Relaxed structures from a DFT study of dicobalt hexacarbonyl tert-butylacetylene adsorbed on bare amorphous InGaZnO4

They can include metastable forms and reference structures, such as a clean host or a free molecule. Learned potentials proposed many of the starting structures, and made any amorphous part.

A slab (C12Co2Ga12H16In12O57Zn12), relaxed in r2SCAN+rVV10 with the first 49 atoms held:
123
Lattice="10.829 0 0 0.3179 10.7511 0 0 0 35" pbc="T T F"
H 6.159 1.301 5.038
H 9.985 6.903 5
O 6.706 1.677 5.732
H 1.831 8.44 5.737
O 10.09 6.826 5.95
O 8.868 9.608 6.05
H 6.772 5.285 6.134
O 2.513 8.651 6.381
H 3.297 10.146 6.561
Zn 3.717 7.121 6.902
Zn 6.086 3.032 7.03
O 6.423 4.947 6.963
O 2.601 5.678 7.016
In 7.698 0.346 7.124
Zn 0.766 6.134 7.088
Ga 9.493 8.29 7.071
O 3.888 10.652 7.162
O 5.386 7.717 7.442
O 4.489 2.702 8.114
O 0.259 7.92 8.051
O 1.716 3.176 8.243
Zn 1.709 9.127 8.236
Ga 4.83 9.322 8.173
O 7.258 2.042 8.269
In 2.622 1.39 8.402
H 9.552 5.044 8.396
O 10.501 5.272 8.447
O 6.345 10.305 8.376
O 8.415 7.617 8.45
In 3.377 4.463 8.578
In 6.727 6.307 8.645
O 9.246 10.389 8.787
O 0.994 0.127 8.881
O 3.435 8.629 9.243
In 5.629 1.426 9.6
O 8.09 4.944 9.619
O 4.987 5.459 9.582
Ga 10.218 0.599 9.681
O 9.913 2.411 9.734
Zn 8.079 2.971 9.749
In 10.23 7.105 9.838
In 7.68 9.351 9.783
In 0.573 3.853 9.89
O 3.678 0.929 10.12
O 2.184 5.177 10.183
Zn 4.381 7.154 10.381
O 6.287 7.765 10.385
O 6.467 2.804 10.964
Zn 2.419 8.977 10.968
O 6.558 0.067 11.002
O 0.611 8.415 10.982
O 10.435 5.526 11.192
O 8.833 8.292 11.181
Zn 5.701 4.558 11.271
O 1.501 2.464 11.42
Ga 8.7 5.001 11.419
O 9.987 0.29 11.529
Ga 2.919 1.263 11.793
O 3.226 7.313 11.914
Ga 7.116 7.51 12.118
Ga 10.214 9.252 12.073
In 2.353 5.397 12.226
O 7.154 5.656 12.161
O 9.024 3.413 12.293
O 2.865 10.262 12.291
In 10.658 2.03 12.636
O 4.257 4.585 12.569
In 6.388 1.16 12.682
O 4.345 1.692 12.897
O 5.775 8.368 13.231
Zn 3.889 8.457 13.37
O 8.341 7.82 13.556
Ga 4.687 3.313 13.814
O 1.202 4.691 13.802
O 6.531 2.891 13.948
O 10.68 9.584 13.857
O 1.363 1.49 14.028
Ga 8.279 3.388 14.013
Zn 1.902 10.402 14.023
O 7.467 10.613 14.208
O 9.376 1.943 14.383
Zn 9.03 0.095 14.531
Ga 7.003 8.866 14.528
O 2.502 8.714 14.664
O 8.858 4.938 14.839
Zn 0.801 8.052 14.815
Ga 8.586 6.801 15.091
In 1.951 3.051 15.24
Ga 10.758 5.042 15.162
O 3.904 3.39 15.405
O 10.436 6.844 15.486
O 7.394 7.833 15.991
H 6.355 2.415 16.139
O 5.107 9.792 16.175
O 0.522 3.888 16.378
O 9.316 10.327 16.718
C 5.768 10.273 16.983
O 2.635 1.343 17.247
C 6.4 2.136 17.182
C 8.361 10.628 17.306
H 8.197 4.525 17.401
H 9.568 2.37 17.456
C 3.595 1.669 17.794
Co 6.576 0.395 18.039
O 4.429 5.06 18.292
C 7.019 2.309 18.354
C 4.691 3.958 18.417
C 9.479 2.394 18.544
C 8.126 4.496 18.491
Co 5.066 2.251 18.584
H 7.211 5.005 18.796
H 9.567 1.382 18.945
H 10.318 2.988 18.913
H 8.976 5.043 18.904
C 8.161 3.042 18.993
C 6.957 10.397 19.663
C 4.881 2.019 20.35
C 8.066 3.01 20.516
O 7.008 9.916 20.695
H 8.025 1.983 20.885
H 7.177 3.537 20.867
H 8.942 3.493 20.953
O 4.758 1.865 21.474

A slab (C12Co2Ga12H16In12O57Zn12), relaxed in r2SCAN+rVV10 with the first 49 atoms held:
123
Lattice="10.829 0 0 0.3179 10.7511 0 0 0 35" pbc="T T F"
H 6.159 1.301 5.038
H 9.985 6.903 5
O 6.706 1.677 5.732
H 1.831 8.44 5.737
O 10.09 6.826 5.95
O 8.868 9.608 6.05
H 6.772 5.285 6.134
O 2.513 8.651 6.381
H 3.297 10.146 6.561
Zn 3.717 7.121 6.902
Zn 6.086 3.032 7.03
O 6.423 4.947 6.963
O 2.601 5.678 7.016
In 7.698 0.346 7.124
Zn 0.766 6.134 7.088
Ga 9.493 8.29 7.071
O 3.888 10.652 7.162
O 5.386 7.717 7.442
O 4.489 2.702 8.114
O 0.259 7.92 8.051
O 1.716 3.176 8.243
Zn 1.709 9.127 8.236
Ga 4.83 9.322 8.173
O 7.258 2.042 8.269
In 2.622 1.39 8.402
H 9.552 5.044 8.396
O 10.501 5.272 8.447
O 6.345 10.305 8.376
O 8.415 7.617 8.45
In 3.377 4.463 8.578
In 6.727 6.307 8.645
O 9.246 10.389 8.787
O 0.994 0.127 8.881
O 3.435 8.629 9.243
In 5.629 1.426 9.6
O 8.09 4.944 9.619
O 4.987 5.459 9.582
Ga 10.218 0.599 9.681
O 9.913 2.411 9.734
Zn 8.079 2.971 9.749
In 10.23 7.105 9.838
In 7.68 9.351 9.783
In 0.573 3.853 9.89
O 3.678 0.929 10.12
O 2.184 5.177 10.183
Zn 4.381 7.154 10.381
O 6.287 7.765 10.385
O 6.467 2.804 10.964
Zn 2.419 8.977 10.968
O 6.562 0.069 10.994
O 0.613 8.409 10.996
O 10.43 5.521 11.191
O 8.836 8.296 11.175
Zn 5.686 4.552 11.293
O 1.506 2.465 11.405
Ga 8.697 4.992 11.42
O 9.993 0.289 11.534
Ga 2.924 1.265 11.798
O 3.237 7.313 11.919
Ga 7.126 7.5 12.105
Ga 10.214 9.251 12.085
In 2.369 5.392 12.23
O 7.151 5.649 12.161
O 9.012 3.404 12.3
O 2.895 10.252 12.294
In 10.664 2.044 12.625
O 4.269 4.591 12.626
In 6.411 1.192 12.654
O 4.366 1.716 12.863
O 5.806 8.377 13.226
Zn 3.914 8.484 13.351
O 8.377 7.799 13.535
O 1.218 4.689 13.812
Ga 4.696 3.292 13.856
O 10.696 9.584 13.873
O 1.389 1.488 13.985
O 6.544 2.884 13.956
Ga 8.285 3.396 14.038
Zn 1.93 10.402 14.028
O 7.542 10.624 14.14
O 9.421 1.978 14.406
Zn 9.084 0.135 14.529
Ga 7.074 8.89 14.474
O 2.53 8.713 14.672
O 8.879 4.956 14.831
Zn 0.832 8.045 14.816
Ga 8.609 6.81 15.089
In 1.941 3.03 15.245
Ga 10.772 5.042 15.173
O 4.774 10.712 15.341
O 3.908 3.266 15.452
O 10.458 6.85 15.495
O 7.431 7.892 15.968
C 5.101 0.374 16.195
O 0.533 3.888 16.39
O 8.981 10.634 16.828
O 6.833 3.711 16.983
H 5.198 8.496 17.037
O 2.068 1.057 17.118
C 7.625 0.256 17.179
C 6.527 2.636 17.205
Co 6.081 0.937 17.564
H 3.672 9.062 17.757
C 2.903 1.179 17.903
C 4.59 8.5 17.942
H 4.318 7.463 18.151
H 7.302 8.479 18.3
C 5.632 10.545 18.971
Co 4.214 1.438 19.053
C 4.408 3.219 19.135
C 5.374 9.074 19.12
O 4.545 4.348 19.206
C 6.736 8.369 19.225
H 6.571 7.299 19.381
C 5.999 0.813 19.505
H 7.315 8.757 20.066
H 6.698 1.06 20.288
H 3.577 9.266 20.34
C 4.583 8.851 20.418
C 3.395 1.208 20.586
H 4.494 7.778 20.6
H 5.085 9.306 21.275
O 2.86 1.09 21.588

A slab (C12Co2Ga12H16In12O57Zn12), relaxed in r2SCAN+rVV10 with the first 49 atoms held:
123
Lattice="10.829 0 0 0.3179 10.7511 0 0 0 35" pbc="T T F"
H 6.159 1.301 5.038
H 9.985 6.903 5
O 6.706 1.677 5.732
H 1.831 8.44 5.737
O 10.09 6.826 5.95
O 8.868 9.608 6.05
H 6.772 5.285 6.134
O 2.513 8.651 6.381
H 3.297 10.146 6.561
Zn 3.717 7.121 6.902
Zn 6.086 3.032 7.03
O 6.423 4.947 6.963
O 2.601 5.678 7.016
In 7.698 0.346 7.124
Zn 0.766 6.134 7.088
Ga 9.493 8.29 7.071
O 3.888 10.652 7.162
O 5.386 7.717 7.442
O 4.489 2.702 8.114
O 0.259 7.92 8.051
O 1.716 3.176 8.243
Zn 1.709 9.127 8.236
Ga 4.83 9.322 8.173
O 7.258 2.042 8.269
In 2.622 1.39 8.402
H 9.552 5.044 8.396
O 10.501 5.272 8.447
O 6.345 10.305 8.376
O 8.415 7.617 8.45
In 3.377 4.463 8.578
In 6.727 6.307 8.645
O 9.246 10.389 8.787
O 0.994 0.127 8.881
O 3.435 8.629 9.243
In 5.629 1.426 9.6
O 8.09 4.944 9.619
O 4.987 5.459 9.582
Ga 10.218 0.599 9.681
O 9.913 2.411 9.734
Zn 8.079 2.971 9.749
In 10.23 7.105 9.838
In 7.68 9.351 9.783
In 0.573 3.853 9.89
O 3.678 0.929 10.12
O 2.184 5.177 10.183
Zn 4.381 7.154 10.381
O 6.287 7.765 10.385
O 6.467 2.804 10.964
Zn 2.419 8.977 10.968
O 6.562 0.066 11.002
O 0.611 8.421 10.97
O 10.434 5.527 11.193
O 8.832 8.29 11.185
Zn 5.695 4.555 11.286
O 1.5 2.467 11.425
Ga 8.697 5.005 11.42
O 9.979 0.294 11.523
Ga 2.918 1.264 11.79
O 3.226 7.314 11.915
Ga 7.11 7.518 12.124
Ga 10.216 9.255 12.064
In 2.36 5.398 12.224
O 7.151 5.663 12.161
O 9.026 3.414 12.29
O 2.847 10.268 12.293
In 10.653 2.023 12.635
O 4.254 4.572 12.596
In 6.394 1.157 12.682
O 4.349 1.679 12.891
O 5.756 8.389 13.224
Zn 3.869 8.47 13.371
O 8.321 7.839 13.571
Ga 4.683 3.283 13.831
O 1.21 4.722 13.812
O 10.687 9.602 13.835
O 6.533 2.891 13.94
O 1.358 1.514 14.042
Ga 8.281 3.39 14.01
Zn 1.893 10.424 14.029
O 7.447 10.621 14.234
O 9.366 1.931 14.375
Zn 9.018 0.083 14.537
Ga 6.977 8.872 14.534
O 2.494 8.737 14.678
O 8.854 4.953 14.811
Zn 0.781 8.092 14.831
Ga 10.745 5.093 15.146
Ga 8.547 6.806 15.108
In 1.928 3.095 15.242
O 3.896 3.307 15.427
O 10.404 6.882 15.476
O 7.307 7.804 15.983
H 6.862 2.293 16.057
O 0.516 3.96 16.38
O 9.479 9.911 16.585
O 5.225 10.086 16.568
C 7.063 2.128 17.107
C 6.045 10.517 17.243
H 5.117 4.41 17.261
C 8.653 10.341 17.284
O 0.183 1.329 17.374
H 3.99 2.182 17.549
C 10.033 1.816 17.711
O 8.91 5.265 17.872
Co 7.079 0.457 18.115
C 8.753 4.151 18.074
C 6.529 2.361 18.312
C 5.288 4.477 18.337
Co 8.491 2.447 18.379
H 6.193 5.056 18.527
C 4.091 2.299 18.63
H 4.448 5.015 18.783
H 3.229 2.86 19.002
C 5.379 3.073 18.958
H 4.092 1.315 19.105
C 7.173 10.654 19.806
C 8.754 2.346 20.142
C 5.55 3.181 20.471
H 6.419 3.79 20.724
H 5.671 2.199 20.932
H 4.669 3.654 20.91
O 7.026 10.285 20.875
O 8.906 2.263 21.27

A slab (C12Co2Ga12H16In12O57Zn12), relaxed in r2SCAN+rVV10 with the first 49 atoms held:
123
Lattice="10.829 0 0 0.3179 10.7511 0 0 0 35" pbc="T T F"
H 6.159 1.301 5.038
H 9.985 6.903 5
O 6.706 1.677 5.732
H 1.831 8.44 5.737
O 10.09 6.826 5.95
O 8.868 9.608 6.05
H 6.772 5.285 6.134
O 2.513 8.651 6.381
H 3.297 10.146 6.561
Zn 3.717 7.121 6.902
Zn 6.086 3.032 7.03
O 6.423 4.947 6.963
O 2.601 5.678 7.016
In 7.698 0.346 7.124
Zn 0.766 6.134 7.088
Ga 9.493 8.29 7.071
O 3.888 10.652 7.162
O 5.386 7.717 7.442
O 4.489 2.702 8.114
O 0.259 7.92 8.051
O 1.716 3.176 8.243
Zn 1.709 9.127 8.236
Ga 4.83 9.322 8.173
O 7.258 2.042 8.269
In 2.622 1.39 8.402
H 9.552 5.044 8.396
O 10.501 5.272 8.447
O 6.345 10.305 8.376
O 8.415 7.617 8.45
In 3.377 4.463 8.578
In 6.727 6.307 8.645
O 9.246 10.389 8.787
O 0.994 0.127 8.881
O 3.435 8.629 9.243
In 5.629 1.426 9.6
O 8.09 4.944 9.619
O 4.987 5.459 9.582
Ga 10.218 0.599 9.681
O 9.913 2.411 9.734
Zn 8.079 2.971 9.749
In 10.23 7.105 9.838
In 7.68 9.351 9.783
In 0.573 3.853 9.89
O 3.678 0.929 10.12
O 2.184 5.177 10.183
Zn 4.381 7.154 10.381
O 6.287 7.765 10.385
O 6.467 2.804 10.964
Zn 2.419 8.977 10.968
O 0.578 8.439 10.931
O 6.58 0.092 10.964
O 10.429 5.537 11.204
Zn 5.72 4.582 11.3
O 8.774 8.302 11.329
Ga 8.704 4.98 11.432
O 9.954 0.312 11.521
O 1.506 2.614 11.502
Ga 2.888 1.331 11.764
O 3.194 7.278 11.926
Ga 7.081 7.569 12.139
Ga 10.238 9.291 12.055
O 2.523 10.435 12.143
In 2.339 5.329 12.216
O 7.2 5.71 12.203
O 9.021 3.354 12.255
In 6.346 1.26 12.591
O 4.279 4.62 12.595
In 10.688 1.977 12.669
O 4.301 1.75 12.882
O 5.649 8.555 12.969
Zn 3.947 7.866 13.644
O 6.519 2.938 13.915
Ga 4.692 3.355 13.865
O 1.258 4.728 13.872
O 8.012 7.901 13.878
O 10.606 9.522 13.86
Ga 8.286 3.279 13.986
Zn 2.022 10.345 13.996
O 1.335 1.435 14.121
O 7.429 10.728 14.051
O 9.379 1.859 14.38
Ga 6.644 9.13 14.399
Zn 8.961 0.028 14.493
O 2.445 8.603 14.631
O 8.977 4.806 14.719
Zn 0.703 8.023 14.799
Ga 8.489 6.558 14.979
O 5.083 6.677 15.021
In 1.971 3.031 15.246
Ga 10.804 5.028 15.217
O 3.908 3.403 15.455
O 10.301 6.821 15.486
O 3.777 0.303 15.68
C 5.941 7.137 15.794
C 4.824 10.235 16.036
O 7.011 6.439 16.105
O 0.589 3.896 16.441
H 3.166 6.548 16.376
Co 5.817 8.929 16.62
O 8.571 9.807 16.657
C 7.47 9.418 16.794
H 5.118 4.993 16.95
C 2.927 6.506 17.437
H 2.343 5.601 17.624
H 2.316 7.375 17.697
C 4.992 5.184 18.013
C 4.97 7.749 18.026
C 4.729 9.05 18.214
C 4.211 6.466 18.292
H 4.432 4.338 18.417
H 5.972 5.209 18.494
H 3.941 9.72 18.521
O 8.685 6.715 18.806
C 7.84 7.476 18.845
Co 6.525 8.703 18.956
C 7.183 10.331 19.319
O 7.26 0.618 19.574
C 3.799 6.467 19.775
H 3.084 5.659 19.937
H 3.324 7.407 20.066
H 4.657 6.286 20.423
C 6.054 8.438 20.618
O 5.82 8.34 21.731
